Relaxed structures from a DFT study of F at the coincidence interface of Ir(111) with two sheets of graphene

They can include metastable forms and reference structures, such as a clean host or a free molecule. Learned potentials proposed many of the starting structures, and made any amorphous part.

A periodic cell (FIr107), relaxed in r2SCAN+rVV10:
108
Lattice="11.4992 0 0 0 11.4992 0 0 0 11.4992" pbc="T T T"
Ir 3.852 3.817 -0.001
Ir 11.497 3.833 0
Ir 1.914 5.755 0
Ir 3.836 7.671 0
Ir 11.489 7.679 0.001
Ir 9.56 9.608 0.002
F 7.394 0.288 0.261
Ir 1.915 0.002 1.913
Ir 0.002 1.92 1.918
Ir 3.83 1.921 1.917
Ir 7.688 1.949 1.946
Ir 1.918 3.838 1.914
Ir 5.748 3.839 1.918
Ir 9.59 3.843 1.915
Ir 0.002 5.752 1.918
Ir 3.832 5.751 1.914
Ir 7.668 5.755 1.913
Ir 1.917 7.668 1.919
Ir 5.75 7.669 1.917
Ir 9.584 7.67 1.917
Ir 3.825 9.578 1.915
Ir 7.67 9.574 1.918
Ir 11.497 9.586 1.916
Ir 5.721 11.48 1.946
Ir 9.596 11.497 1.919
Ir 3.85 0.003 3.816
Ir 11.497 0.003 3.83
Ir 1.918 1.918 3.834
Ir 5.748 1.921 3.836
Ir 9.59 1.917 3.839
Ir 0.004 3.835 3.832
Ir 3.832 3.837 3.833
Ir 7.667 3.819 3.816
Ir 1.916 5.752 3.833
Ir 5.751 5.75 3.834
Ir 9.584 5.754 3.839
Ir 0 7.67 3.83
Ir 3.834 7.665 3.832
Ir 7.666 7.671 3.83
Ir 1.916 9.584 3.839
Ir 5.751 9.578 3.84
Ir 9.583 9.586 3.835
Ir 7.669 11.498 3.807
Ir 0.002 1.922 5.749
Ir 3.831 1.918 5.748
Ir 1.917 3.836 5.749
Ir 5.75 3.838 5.748
Ir 9.585 3.842 5.75
Ir 0.002 5.753 5.749
Ir 3.833 5.752 5.75
Ir 5.747 7.668 5.749
Ir 3.827 9.583 5.75
Ir 1.914 0.003 5.751
Ir 5.753 0.002 5.751
Ir 9.585 0.001 5.753
Ir 7.668 1.916 5.75
Ir 7.665 5.755 5.751
Ir 1.916 7.667 5.75
Ir 9.585 7.665 5.751
Ir 0.004 9.583 5.751
Ir 7.668 9.584 5.752
Ir 3.836 0.004 7.667
Ir 7.668 0.001 7.692
Ir 11.49 0.004 7.675
Ir 1.917 1.921 7.665
Ir 5.749 1.92 7.665
Ir 9.583 1.919 7.667
Ir 0 3.833 7.667
Ir 3.834 3.835 7.661
Ir 7.666 3.833 7.668
Ir 1.917 5.753 7.664
Ir 5.748 5.752 7.664
Ir 9.586 5.754 7.662
Ir 3.837 7.669 7.666
Ir 7.666 7.678 7.674
Ir 11.496 7.673 7.67
Ir 1.915 9.583 7.662
Ir 5.75 9.586 7.668
Ir 9.581 9.588 7.67
Ir 1.913 0.001 9.58
Ir 9.563 0.004 9.602
Ir -0.001 1.919 9.582
Ir 3.826 1.918 9.574
Ir 7.672 1.924 9.567
Ir 1.916 3.841 9.581
Ir 5.751 3.844 9.574
Ir 9.583 3.839 9.582
Ir 0.004 5.754 9.58
Ir 3.828 5.753 9.581
Ir 7.668 5.756 9.581
Ir 1.915 7.666 9.58
Ir 5.75 7.671 9.582
Ir 9.58 7.674 9.585
Ir 3.831 9.585 9.582
Ir 7.665 9.606 9.602
Ir 11.494 9.588 9.585
Ir 5.745 11.497 9.568
Ir 3.86 -0.001 11.496
Ir 11.472 0.001 11.497
Ir 1.915 1.916 11.498
Ir 5.721 1.948 11.477
Ir 9.597 1.923 11.494
Ir 7.67 3.809 11.495
Ir 5.753 5.754 11.497
Ir 9.585 5.756 11.497
Ir 7.668 7.697 11.497
Ir 1.914 9.583 11.496
Ir 5.747 9.572 11.494

A periodic cell (FIr108), relaxed in r2SCAN+rVV10:
109
Lattice="11.4992 0 0 0 11.4992 0 0 0 11.4992" pbc="T T T"
Ir 3.825 0.011 0.009
Ir 7.662 0.004 0.002
Ir 5.754 1.918 0.001
Ir 9.591 1.912 0.009
Ir 0.008 3.829 0.009
Ir 7.663 3.839 -0.001
Ir 1.916 5.756 0.001
Ir 9.579 5.756 -0.001
Ir 0.002 7.664 0.001
Ir 3.837 7.666 0
Ir 1.909 9.593 0.007
Ir 5.753 9.581 -0.001
F 0.957 0.959 0.96
Ir 5.754 0.004 1.916
Ir 9.592 0.011 1.908
Ir 3.826 1.911 1.909
Ir 7.662 1.918 1.916
Ir 1.909 3.827 1.91
Ir 5.753 3.839 1.919
Ir 9.524 3.895 1.92
Ir 0.001 5.757 1.917
Ir 3.838 5.755 1.918
Ir 7.66 5.76 1.92
Ir 1.915 7.664 1.917
Ir 5.757 7.66 1.92
Ir 9.579 7.666 1.918
Ir 3.892 9.526 1.921
Ir 0.008 9.592 1.909
Ir 7.662 9.581 1.919
Ir 11.304 2.118 2.112
Ir 2.114 11.304 2.111
Ir 0.009 0.012 3.826
Ir 7.662 0.001 3.837
Ir 1.909 1.91 3.826
Ir 5.754 1.921 3.838
Ir 3.827 3.83 3.828
Ir 7.652 3.84 3.839
Ir 1.918 5.756 3.838
Ir 5.75 5.751 3.835
Ir 9.577 5.766 3.839
Ir 3.839 7.652 3.839
Ir 7.667 7.67 3.835
Ir 11.498 7.665 3.838
Ir 5.765 9.581 3.839
Ir 9.59 9.591 3.828
Ir 3.891 -0.001 3.893
Ir 9.525 1.921 3.891
Ir 11.496 3.894 3.892
Ir 1.92 9.528 3.892
Ir 5.748 3.838 5.748
Ir 3.835 5.751 5.75
Ir 9.58 7.67 5.749
Ir 7.668 9.584 5.749
Ir 1.915 0.004 5.754
Ir 9.579 0.001 5.754
Ir 0.001 1.918 5.754
Ir 3.838 1.92 5.754
Ir 7.659 1.922 5.758
Ir 1.918 3.839 5.753
Ir 9.577 3.841 5.764
Ir 7.664 5.754 5.752
Ir 11.496 5.76 5.758
Ir 1.92 7.66 5.758
Ir 5.752 7.667 5.752
Ir -0.001 9.581 5.754
Ir 3.838 9.581 5.766
Ir 5.758 11.497 5.758
Ir 0.001 0.004 7.662
Ir 3.837 0.001 7.663
Ir 7.658 -0.001 7.658
Ir 1.916 1.919 7.663
Ir 5.757 1.922 7.659
Ir 9.579 1.92 7.663
Ir -0.001 3.839 7.663
Ir 3.839 3.84 7.652
Ir 7.668 3.838 7.668
Ir 1.921 5.76 7.659
Ir 5.751 5.754 7.665
Ir 9.582 5.751 7.668
Ir 3.835 7.671 7.668
Ir 7.665 7.666 7.664
Ir 11.496 7.662 7.659
Ir 1.918 9.581 7.662
Ir 5.75 9.584 7.668
Ir 9.578 9.58 7.652
Ir 9.524 0 9.525
Ir 3.89 1.921 9.525
Ir 1.919 3.894 9.526
Ir 11.497 9.527 9.526
Ir 1.907 0.011 9.591
Ir 5.754 0.001 9.579
Ir 0.009 1.912 9.59
Ir 7.663 1.92 9.578
Ir 5.765 3.841 9.578
Ir 9.589 3.83 9.589
Ir 3.838 5.767 9.578
Ir 7.667 5.751 9.582
Ir 11.498 5.757 9.578
Ir 1.918 7.665 9.579
Ir 5.75 7.67 9.581
Ir 9.578 7.653 9.578
Ir 3.828 9.591 9.589
Ir 7.651 9.58 9.579
Ir 2.113 2.116 11.306
Ir 11.302 11.306 11.304
Ir 3.891 3.895 11.496
Ir 5.758 5.759 11.497
Ir 7.659 7.661 11.497
Ir 9.524 9.527 11.496

A periodic cell (FIr107), relaxed in r2SCAN+rVV10:
108
Lattice="11.4992 0 0 0 11.4992 0 0 0 11.4992" pbc="T T T"
Ir 1.918 1.91 0.005
Ir 5.721 1.944 0.029
Ir 9.599 1.916 0.008
Ir 0 3.827 0.003
Ir 3.855 3.811 0.003
Ir 7.672 3.802 0.007
Ir 1.916 5.75 0.002
Ir 5.756 5.748 0.005
Ir 9.587 5.75 0.006
Ir 3.838 7.665 0.003
Ir 7.67 7.69 0.004
Ir 11.491 7.673 0.002
Ir 1.916 9.577 0.004
Ir 5.749 9.566 0.007
Ir 9.562 9.603 0.001
Ir 3.864 11.492 0.007
Ir 11.476 11.494 0.004
Ir 9.562 0 1.897
Ir 0.001 1.913 1.92
Ir 3.828 1.912 1.927
Ir 7.674 1.916 1.934
Ir 1.918 3.836 1.921
Ir 5.754 3.838 1.927
Ir 9.585 3.832 1.92
Ir 0.006 5.748 1.922
Ir 3.83 5.747 1.921
Ir 7.671 5.75 1.922
Ir 1.917 7.659 1.922
Ir 5.752 7.665 1.919
Ir 9.584 7.667 1.918
Ir 3.832 9.579 1.92
Ir 7.666 9.603 1.897
Ir 11.497 9.582 1.918
Ir 1.916 11.495 1.922
Ir 5.749 11.49 1.934
Ir 1.92 1.916 3.837
Ir 5.751 1.914 3.838
Ir 9.586 1.913 3.835
Ir 0.002 3.826 3.836
Ir 3.836 3.83 3.84
Ir 7.668 3.827 3.834
Ir 1.918 5.747 3.838
Ir 5.75 5.745 3.837
Ir 9.588 5.748 3.84
Ir 3.839 7.663 3.836
Ir 7.668 7.672 3.827
Ir 11.498 7.667 3.832
Ir 1.918 9.577 3.84
Ir 5.752 9.579 3.835
Ir 9.583 9.583 3.831
Ir 3.839 11.497 3.834
Ir 7.67 11.494 3.811
Ir 11.492 11.497 3.827
Ir 7.668 5.75 5.75
Ir 7.67 9.578 5.749
Ir 1.915 11.496 5.749
Ir 9.587 11.494 5.75
Ir 0.004 1.917 5.754
Ir 3.834 1.911 5.755
Ir 7.671 1.91 5.751
Ir 1.92 3.829 5.753
Ir 5.753 3.831 5.755
Ir 9.587 3.836 5.752
Ir 0.005 5.747 5.751
Ir 3.836 5.746 5.754
Ir 1.919 7.661 5.752
Ir 5.749 7.662 5.754
Ir 9.588 7.659 5.751
Ir 0.006 9.577 5.751
Ir 3.829 9.577 5.752
Ir 5.755 11.494 5.751
Ir 1.921 1.911 7.667
Ir 5.751 1.915 7.667
Ir 9.593 1.912 7.662
Ir 0.006 3.83 7.67
Ir 3.835 3.829 7.668
Ir 7.669 3.812 7.688
Ir 1.92 5.746 7.669
Ir 5.754 5.745 7.667
Ir 9.587 5.747 7.663
Ir 0.003 7.663 7.673
Ir 3.837 7.659 7.67
Ir 7.668 7.665 7.671
Ir 1.919 9.578 7.663
Ir 5.753 9.572 7.662
Ir 9.586 9.579 7.666
Ir 0 11.496 7.672
Ir 3.853 11.496 7.687
Ir 7.672 11.493 7.696
Ir 0.005 1.914 9.584
Ir 3.833 1.915 9.584
Ir 7.694 1.944 9.555
Ir 1.922 3.831 9.587
Ir 5.75 3.833 9.583
Ir 9.593 3.838 9.587
Ir 0.003 5.745 9.584
Ir 3.834 5.744 9.587
Ir 7.67 5.748 9.589
Ir 1.92 7.662 9.584
Ir 5.752 7.661 9.585
Ir 9.585 7.665 9.586
Ir 0.001 9.579 9.586
Ir 3.827 9.572 9.586
Ir 7.674 9.566 9.583
Ir 1.917 11.494 9.589
Ir 5.721 11.471 9.554
Ir 9.599 11.49 9.583
F 7.379 0.289 11.217

A periodic cell (FIr107), relaxed in r2SCAN+rVV10:
108
Lattice="11.4992 0 0 0 11.4992 0 0 0 11.4992" pbc="T T T"
Ir 3.857 0.003 0.005
Ir 11.468 0 0.001
Ir 1.909 1.918 0.003
Ir 5.743 1.929 0.006
Ir 3.833 3.829 0
Ir 7.663 3.804 0.002
Ir 11.486 3.823 -0.001
Ir 1.91 5.746 -0.001
Ir 5.749 5.747 0.002
Ir 9.581 5.746 0.003
Ir 3.845 7.681 0.001
Ir 7.666 7.693 0.004
Ir 11.492 7.669 0
Ir 1.911 9.585 0.002
Ir 5.715 9.551 0.024
Ir 9.592 9.579 0.005
Ir 1.909 0.001 1.919
Ir 5.743 0.004 1.93
Ir 3.826 1.916 1.917
Ir 7.66 1.894 1.897
Ir 11.49 1.913 1.915
Ir 1.911 3.836 1.919
Ir 5.746 3.83 1.917
Ir 9.576 3.827 1.915
Ir 0 5.747 1.919
Ir 3.823 5.748 1.919
Ir 7.664 5.746 1.919
Ir 1.911 7.659 1.919
Ir 5.747 7.658 1.925
Ir 9.579 7.662 1.918
Ir 3.821 9.584 1.924
Ir 7.666 9.58 1.929
Ir 11.493 9.583 1.918
Ir 9.557 11.496 1.896
Ir 7.663 0 3.807
Ir 1.911 1.918 3.837
Ir 5.745 1.916 3.832
Ir 9.576 1.913 3.828
Ir 3.832 3.832 3.833
Ir 7.661 3.823 3.824
Ir 11.49 3.828 3.829
Ir 1.911 5.748 3.836
Ir 5.742 5.749 3.835
Ir 9.581 5.747 3.838
Ir 3.83 7.666 3.838
Ir 7.661 7.669 3.831
Ir 11.495 7.669 3.833
Ir 1.913 9.579 3.835
Ir 5.745 9.581 3.835
Ir 9.579 9.583 3.831
Ir 3.833 11.498 3.831
Ir 11.486 11.497 3.825
Ir 1.91 -0.001 5.747
Ir 5.749 0.001 5.748
Ir 9.58 0.001 5.747
Ir 0 1.919 5.749
Ir 3.823 1.917 5.749
Ir 7.664 1.918 5.747
Ir 1.912 3.834 5.75
Ir 9.581 3.836 5.748
Ir 7.661 5.746 5.748
Ir 11.497 5.748 5.749
Ir 9.581 7.66 5.75
Ir 7.663 9.585 5.748
Ir 5.743 3.834 5.75
Ir 3.829 5.75 5.751
Ir 1.913 7.665 5.75
Ir 5.747 7.664 5.753
Ir 3.827 9.583 5.752
Ir 11.497 9.579 5.751
Ir 3.847 0 7.685
Ir 7.666 0.003 7.693
Ir 1.912 1.917 7.661
Ir 5.747 1.923 7.66
Ir 9.579 1.917 7.663
Ir 3.829 3.836 7.667
Ir 7.662 3.83 7.669
Ir 11.494 3.832 7.67
Ir 1.913 5.749 7.667
Ir 9.58 5.748 7.661
Ir 5.747 5.75 7.665
Ir 0 7.666 7.668
Ir 3.829 7.665 7.666
Ir 7.663 7.683 7.685
Ir 1.915 9.583 7.665
Ir 5.744 9.581 7.664
Ir 9.586 9.583 7.659
Ir 11.493 11.498 7.67
Ir 1.911 0 9.586
Ir 5.715 0.022 9.554
Ir 9.594 0.004 9.578
Ir 3.822 1.923 9.584
Ir 7.667 1.931 9.579
Ir 11.494 1.916 9.583
Ir 1.914 3.834 9.581
Ir 5.744 3.835 9.582
Ir 9.579 3.83 9.584
Ir 7.664 5.747 9.587
Ir 11.496 5.749 9.581
Ir 3.828 5.75 9.584
Ir 1.915 7.664 9.585
Ir 5.744 7.663 9.582
Ir 9.586 7.658 9.585
Ir 3.826 9.581 9.582
Ir 7.686 9.552 9.555
Ir 11.496 9.581 9.583
F 7.386 11.226 11.205
Ir 9.558 1.894 11.497

A periodic cell (C64FIr78), relaxed in r2SCAN+rVV10 with the first 45 atoms held:
143
Lattice="9.4881 2.3477 0 -6.7772 7.0431 0 0 0 21.2201" pbc="T T T"
C 3.05 2.923 15.639
C 5.421 3.511 15.639
C 4.066 3.901 15.63
C 3.727 5.27 15.639
C 1.017 0.967 15.684
C 3.389 1.554 15.655
C 5.76 2.142 15.655
C 0.678 2.336 15.676
C -0.678 2.728 15.681
C 8.132 2.728 15.684
C 1.695 3.314 15.655
C -1.017 4.097 15.677
C 7.792 4.097 15.676
C -2.373 4.488 15.678
C 6.437 4.489 15.655
C 1.356 4.683 15.658
C 0 5.075 15.678
C 2.372 5.661 15.655
C -2.712 5.858 15.677
C 6.098 5.858 15.658
C -4.067 6.249 15.681
C 4.743 6.248 15.655
C -0.339 6.445 15.677
C -1.695 6.837 15.678
C 2.033 7.031 15.676
C 0.677 7.423 15.681
C -4.405 7.619 15.676
C 4.404 7.618 15.676
C 3.049 8.009 15.684
C -2.033 8.207 15.658
C 0.338 8.793 15.676
C 2.71 9.379 15.696
Ir -1.356 2.334 19.129
Ir 1.353 2.339 19.13
Ir 4.063 2.337 19.133
Ir 6.775 2.333 19.13
Ir -2.71 4.682 19.129
Ir 0 4.686 19.129
Ir 2.712 4.686 19.133
Ir 5.422 4.681 19.133
Ir -4.069 7.033 19.129
Ir -1.358 7.031 19.129
Ir 1.357 7.033 19.129
Ir 4.069 7.032 19.13
Ir 2.71 9.379 19.128
Ir 0.001 1.554 0.075
Ir 2.71 1.555 0.076
Ir 5.421 1.555 0.074
Ir -1.354 3.901 0.072
Ir 1.355 3.902 0.075
Ir 4.065 3.902 0.077
Ir 6.778 3.9 0.079
Ir 2.711 6.25 0.074
Ir 5.422 6.25 0.073
Ir -5.423 6.251 0.08
Ir -2.712 6.251 0.072
Ir 0.002 6.251 0.079
Ir 1.356 8.598 0.072
Ir 1.359 0.773 2.276
Ir -2.711 3.12 2.271
Ir -0.001 3.12 2.273
Ir 2.712 3.119 2.275
Ir 5.422 3.119 2.274
Ir 8.13 3.123 2.267
Ir -4.062 5.467 2.271
Ir -1.355 5.465 2.271
Ir 1.357 5.464 2.274
Ir 4.07 5.468 2.273
Ir -2.709 7.811 2.273
Ir 0.001 7.809 2.267
Ir 2.718 7.816 2.268
Ir -1.354 2.326 4.495
Ir 1.359 2.334 4.496
Ir 4.07 2.336 4.495
Ir 6.781 2.325 4.486
Ir -2.708 4.682 4.486
Ir 0.009 4.687 4.495
Ir 2.712 4.683 4.495
Ir 5.425 4.675 4.494
Ir -4.069 7.032 4.495
Ir -1.345 7.032 4.495
Ir 1.366 7.035 4.486
Ir 4.064 7.034 4.494
Ir 2.708 9.38 4.491
Ir 0.004 1.552 6.688
Ir 2.715 1.555 6.693
Ir 5.424 1.553 6.688
Ir -1.35 3.899 6.673
Ir 1.362 3.898 6.692
Ir 4.067 3.898 6.692
Ir 6.779 3.918 6.721
Ir -5.403 6.238 6.719
Ir -2.707 6.246 6.676
Ir -0.012 6.238 6.721
Ir 2.714 6.246 6.688
Ir 5.426 6.246 6.675
Ir 1.357 8.594 6.679
Ir -2.701 3.045 8.834
Ir -4.13 5.495 8.832
Ir -1.291 5.505 8.835
Ir 1.35 0.775 8.863
Ir 0.031 3.108 8.857
Ir 2.715 3.117 8.874
Ir 5.422 3.108 8.866
Ir 8.142 3.105 8.859
Ir 1.37 5.469 8.866
Ir 4.05 5.451 8.861
Ir -2.713 7.835 8.859
Ir 0.01 7.825 8.861
Ir 2.698 7.815 8.862
F -2.653 4.647 10.333
C 2.339 0.617 12.428
C 4.713 1.203 12.403
C -0.371 1.399 12.422
C 7.085 1.79 12.397
C 2 1.985 12.385
C 0.644 2.377 12.406
C 9.456 2.377 12.418
C 4.374 2.572 12.37
C 3.017 2.964 12.362
C 6.746 3.159 12.411
C 5.391 3.55 12.395
C 0.305 3.747 12.423
C 7.761 4.139 12.448
C 2.679 4.334 12.368
C 1.323 4.725 12.39
C 5.052 4.921 12.442
C 3.696 5.312 12.403
C 0.985 6.094 12.402
C -0.372 6.484 12.443
C -5.454 6.682 12.445
C 3.357 6.682 12.427
C 2.002 7.073 12.401
C -0.709 7.855 12.409
C 1.663 8.442 12.408
C -2.066 3.158 12.518
C -1.049 4.138 12.506
C -1.387 5.509 12.522
C 6.065 5.897 12.54
C -3.082 7.267 12.457
C 4.374 7.66 12.484
C -3.763 4.921 12.564
C -2.744 5.902 12.552

A periodic cell (C64FIr78), relaxed in r2SCAN+rVV10 with the first 45 atoms held:
143
Lattice="9.4881 2.3477 0 -6.7772 7.0431 0 0 0 21.2201" pbc="T T T"
C 3.05 2.923 15.639
C 5.421 3.511 15.639
C 4.066 3.901 15.63
C 3.727 5.27 15.639
C 1.017 0.967 15.684
C 3.389 1.554 15.655
C 5.76 2.142 15.655
C 0.678 2.336 15.676
C -0.678 2.728 15.681
C 8.132 2.728 15.684
C 1.695 3.314 15.655
C -1.017 4.097 15.677
C 7.792 4.097 15.676
C -2.373 4.488 15.678
C 6.437 4.489 15.655
C 1.356 4.683 15.658
C 0 5.075 15.678
C 2.372 5.661 15.655
C -2.712 5.858 15.677
C 6.098 5.858 15.658
C -4.067 6.249 15.681
C 4.743 6.248 15.655
C -0.339 6.445 15.677
C -1.695 6.837 15.678
C 2.033 7.031 15.676
C 0.677 7.423 15.681
C -4.405 7.619 15.676
C 4.404 7.618 15.676
C 3.049 8.009 15.684
C -2.033 8.207 15.658
C 0.338 8.793 15.676
C 2.71 9.379 15.696
Ir -1.356 2.334 19.129
Ir 1.353 2.339 19.13
Ir 4.063 2.337 19.133
Ir 6.775 2.333 19.13
Ir -2.71 4.682 19.129
Ir 0 4.686 19.129
Ir 2.712 4.686 19.133
Ir 5.422 4.681 19.133
Ir -4.069 7.033 19.129
Ir -1.358 7.031 19.129
Ir 1.357 7.033 19.129
Ir 4.069 7.032 19.13
Ir 2.71 9.379 19.128
Ir -0.001 1.555 0.074
Ir 2.71 1.556 0.08
Ir 5.421 1.554 0.074
Ir -1.356 3.903 0.075
Ir 1.353 3.904 0.074
Ir 4.065 3.903 0.072
Ir 6.776 3.903 0.08
Ir -2.712 6.25 0.075
Ir -5.422 6.251 0.074
Ir -0.002 6.251 0.075
Ir 2.71 6.25 0.079
Ir 5.422 6.251 0.074
Ir 1.354 8.598 0.074
Ir 1.355 0.771 2.272
Ir -2.71 3.122 2.274
Ir 0 3.117 2.274
Ir 2.709 3.115 2.267
Ir 5.427 3.122 2.267
Ir 8.134 3.121 2.272
Ir -4.069 5.469 2.273
Ir -1.356 5.468 2.274
Ir 1.353 5.468 2.274
Ir 4.062 5.472 2.266
Ir -2.711 7.813 2.274
Ir 0.002 7.817 2.274
Ir 2.709 7.817 2.272
Ir -1.362 2.339 4.495
Ir 1.363 2.339 4.495
Ir 4.073 2.341 4.487
Ir 6.772 2.341 4.495
Ir -2.71 4.683 4.496
Ir 0.001 4.685 4.496
Ir 2.712 4.676 4.487
Ir 5.415 4.688 4.487
Ir -4.06 7.036 4.495
Ir -1.357 7.032 4.496
Ir 1.356 7.025 4.495
Ir 4.065 7.024 4.495
Ir 2.711 9.38 4.487
Ir 2.697 1.544 6.721
Ir 0 1.554 6.676
Ir 5.422 1.554 6.689
Ir -1.355 3.904 6.693
Ir 1.356 3.902 6.689
Ir 4.067 3.901 6.679
Ir 6.793 3.894 6.72
Ir -5.42 6.249 6.675
Ir -2.708 6.248 6.693
Ir -0.002 6.247 6.693
Ir 5.422 6.249 6.688
Ir 2.71 6.267 6.721
Ir 1.356 8.596 6.675
Ir 1.416 0.812 8.833
Ir 8.067 3.152 8.832
Ir 2.714 7.742 8.833
Ir -2.72 3.129 8.866
Ir -0.002 3.144 8.858
Ir 2.722 3.129 8.863
Ir 5.408 3.124 8.864
Ir -4.043 5.457 8.859
Ir -1.356 5.468 8.874
Ir 1.351 5.456 8.866
Ir 4.069 5.454 8.863
Ir -2.699 7.817 8.866
Ir -0.02 7.801 8.859
F 2.716 9.374 10.332
C 2.071 1.95 12.442
C 4.445 2.537 12.36
C 3.088 2.928 12.366
C -1.993 3.123 12.398
C 6.818 3.124 12.444
C -3.349 3.516 12.37
C 5.463 3.515 12.367
C 0.377 3.71 12.396
C -0.978 4.102 12.385
C 2.75 4.299 12.36
C 1.394 4.69 12.371
C -3.689 4.887 12.393
C 5.122 4.886 12.359
C 3.766 5.278 12.365
C -1.316 5.472 12.36
C -2.673 5.864 12.383
C 1.057 6.061 12.398
C -0.299 6.451 12.385
C 3.428 6.648 12.442
C -3.012 7.233 12.396
C -0.637 7.82 12.396
C -1.994 8.211 12.37
C -1.654 1.754 12.478
C 0.715 2.34 12.474
C -5.045 5.279 12.471
C 2.073 7.039 12.477
C -4.368 7.624 12.475
C 0.38 8.798 12.475
C -0.3 1.365 12.568
C -5.382 6.646 12.565
C -6.738 7.038 12.642
C 1.733 8.406 12.57

A periodic cell (C64FIr78), relaxed in r2SCAN+rVV10 with the first 45 atoms held:
143
Lattice="9.4881 2.3477 0 -6.7772 7.0431 0 0 0 21.2201" pbc="T T T"
C 3.05 2.923 15.639
C 5.421 3.511 15.639
C 4.066 3.901 15.63
C 3.727 5.27 15.639
C 1.017 0.967 15.684
C 3.389 1.554 15.655
C 5.76 2.142 15.655
C 0.678 2.336 15.676
C -0.678 2.728 15.681
C 8.132 2.728 15.684
C 1.695 3.314 15.655
C -1.017 4.097 15.677
C 7.792 4.097 15.676
C -2.373 4.488 15.678
C 6.437 4.489 15.655
C 1.356 4.683 15.658
C 0 5.075 15.678
C 2.372 5.661 15.655
C -2.712 5.858 15.677
C 6.098 5.858 15.658
C -4.067 6.249 15.681
C 4.743 6.248 15.655
C -0.339 6.445 15.677
C -1.695 6.837 15.678
C 2.033 7.031 15.676
C 0.677 7.423 15.681
C -4.405 7.619 15.676
C 4.404 7.618 15.676
C 3.049 8.009 15.684
C -2.033 8.207 15.658
C 0.338 8.793 15.676
C 2.71 9.379 15.696
Ir -1.356 2.334 19.129
Ir 1.353 2.339 19.13
Ir 4.063 2.337 19.133
Ir 6.775 2.333 19.13
Ir -2.71 4.682 19.129
Ir 0 4.686 19.129
Ir 2.712 4.686 19.133
Ir 5.422 4.681 19.133
Ir -4.069 7.033 19.129
Ir -1.358 7.031 19.129
Ir 1.357 7.033 19.129
Ir 4.069 7.032 19.13
Ir 2.71 9.379 19.128
Ir -0.003 1.555 0.074
Ir 2.708 1.555 0.074
Ir 5.42 1.555 0.076
Ir -1.359 3.904 0.078
Ir 1.352 3.905 0.073
Ir 4.065 3.904 0.08
Ir 6.776 3.902 0.074
Ir -5.425 6.25 0.079
Ir -2.713 6.252 0.073
Ir -0.002 6.252 0.075
Ir 2.708 6.253 0.075
Ir 5.42 6.252 0.071
Ir 1.353 8.599 0.076
Ir 1.351 0.775 2.272
Ir -2.709 3.123 2.266
Ir -0.001 3.122 2.272
Ir 2.707 3.12 2.271
Ir 5.419 3.119 2.274
Ir 8.132 3.123 2.274
Ir -4.073 5.473 2.267
Ir -1.357 5.471 2.274
Ir 1.353 5.467 2.273
Ir 4.062 5.464 2.266
Ir -2.716 7.818 2.273
Ir -0.003 7.817 2.275
Ir 2.706 7.818 2.275
Ir -1.365 2.343 4.494
Ir 1.352 2.339 4.487
Ir 4.069 2.343 4.494
Ir 6.772 2.339 4.496
Ir -2.722 4.69 4.487
Ir -0.01 4.689 4.495
Ir 2.715 4.689 4.494
Ir 5.426 4.692 4.485
Ir -4.071 7.027 4.496
Ir -1.359 7.033 4.496
Ir 1.352 7.035 4.496
Ir 4.064 7.027 4.489
Ir 2.708 9.375 4.495
Ir -0.004 1.556 6.675
Ir 2.708 1.557 6.675
Ir 5.419 1.555 6.692
Ir -1.345 3.896 6.72
Ir 1.351 3.905 6.674
Ir 4.048 3.894 6.72
Ir 6.772 3.904 6.687
Ir 5.418 6.25 6.679
Ir -5.427 6.269 6.722
Ir -2.715 6.251 6.689
Ir -0.005 6.254 6.693
Ir 2.706 6.251 6.688
Ir 1.348 8.597 6.692
Ir 1.355 0.7 8.834
Ir -0.071 3.155 8.831
Ir 2.767 3.163 8.833
Ir -2.729 3.125 8.863
Ir 5.428 3.127 8.866
Ir 8.11 3.108 8.856
Ir -4.069 5.454 8.863
Ir -1.371 5.478 8.867
Ir 1.344 5.496 8.857
Ir 4.068 5.479 8.862
Ir -2.693 7.807 8.86
Ir -0.008 7.82 8.872
Ir 2.699 7.807 8.864
F 1.368 2.377 10.33
C -1.592 1.7 12.445
C 4.506 2.482 12.419
C -1.931 3.069 12.42
C 6.881 3.07 12.39
C -3.287 3.461 12.368
C 5.524 3.461 12.374
C -0.914 4.047 12.448
C -3.626 4.832 12.376
C 5.185 4.83 12.367
C -4.982 5.224 12.394
C 3.828 5.221 12.379
C -1.253 5.417 12.386
C -2.61 5.81 12.384
C 1.119 6.003 12.392
C -0.236 6.395 12.382
C 3.491 6.592 12.379
C 2.136 6.983 12.384
C -2.949 7.179 12.422
C -0.575 7.765 12.37
C -1.931 8.157 12.402
C 1.798 8.353 12.406
C 0.442 8.744 12.387
C -0.237 1.31 12.532
C 3.151 2.872 12.504
C 0.439 3.656 12.536
C 2.812 4.242 12.451
C 1.456 4.633 12.462
C -5.32 6.592 12.466
C -6.675 6.983 12.475
C -4.303 7.571 12.507
C 2.137 1.894 12.597
C 0.776 2.287 12.619
